Relaxed crystal structures

HgIr2Se4 (Fd-3m), relaxed in r2SCAN:
{"group": "Fd-3m", "origin": 2, "cell": {"a": 10.745}, "sites": [["Hg", "8a", 0.125, 0.125, 0.125], ["Ir", "16d", 0.5, 0.5, 0.5], ["Se", "32e", 0.2685, 0.2685, 0.2685]]}

HgIr2Se4 (Fd-3m), relaxed in r2SCANh:
{"group": "Fd-3m", "origin": 2, "cell": {"a": 10.705}, "sites": [["Hg", "8a", 0.125, 0.125, 0.125], ["Ir", "16d", 0.5, 0.5, 0.5], ["Se", "32e", 0.2683, 0.2683, 0.2683]]}

Mg4As2Se (Fd-3m), relaxed in r2SCAN:
{"group": "Fd-3m", "origin": 2, "cell": {"a": 11.116}, "sites": [["Se", "8a", 0.125, 0.125, 0.125], ["As", "16d", 0.5, 0.5, 0.5], ["Mg", "32e", 0.2654, 0.2654, 0.2654]]}

Ca4Bi2Se (Fd-3m), relaxed in r2SCAN:
{"group": "Fd-3m", "origin": 2, "cell": {"a": 12.952}, "sites": [["Se", "8a", 0.125, 0.125, 0.125], ["Bi", "16d", 0.5, 0.5, 0.5], ["Ca", "32e", 0.2579, 0.2579, 0.2579]]}

HgIr2Se4 (P2/m), relaxed in r2SCAN:
{"group": "P2/m", "cell": {"a": 6.483, "b": 3.731, "c": 7.121, "beta": 88.52}, "sites": [["Ir", "1a", 0, 0, 0], ["Ir", "1e", 0.5, 0.5, 0], ["Hg", "1g", 0.5, 0, 0.5], ["Se", "2m", 0.33, 0, 0.1681], ["Se", "2n", 0.8263, 0.5, 0.1848]]}

HgIr2Se4 (P21/m), relaxed in r2SCAN:
{"group": "P2_1/m", "cell": {"a": 6.495, "b": 7.461, "c": 7.363, "beta": 79.31}, "sites": [["Ir", "2e", -0.0012, 0.25, 0.0213], ["Ir", "2b", 0.5, 0, 0], ["Hg", "2e", 0.2756, 0.25, 0.5305], ["Se", "2e", 0.3088, 0.25, 0.1738], ["Se", "2e", 0.7153, 0.25, 0.8279], ["Se", "4f", 0.7949, -0.0152, 0.1714]]}
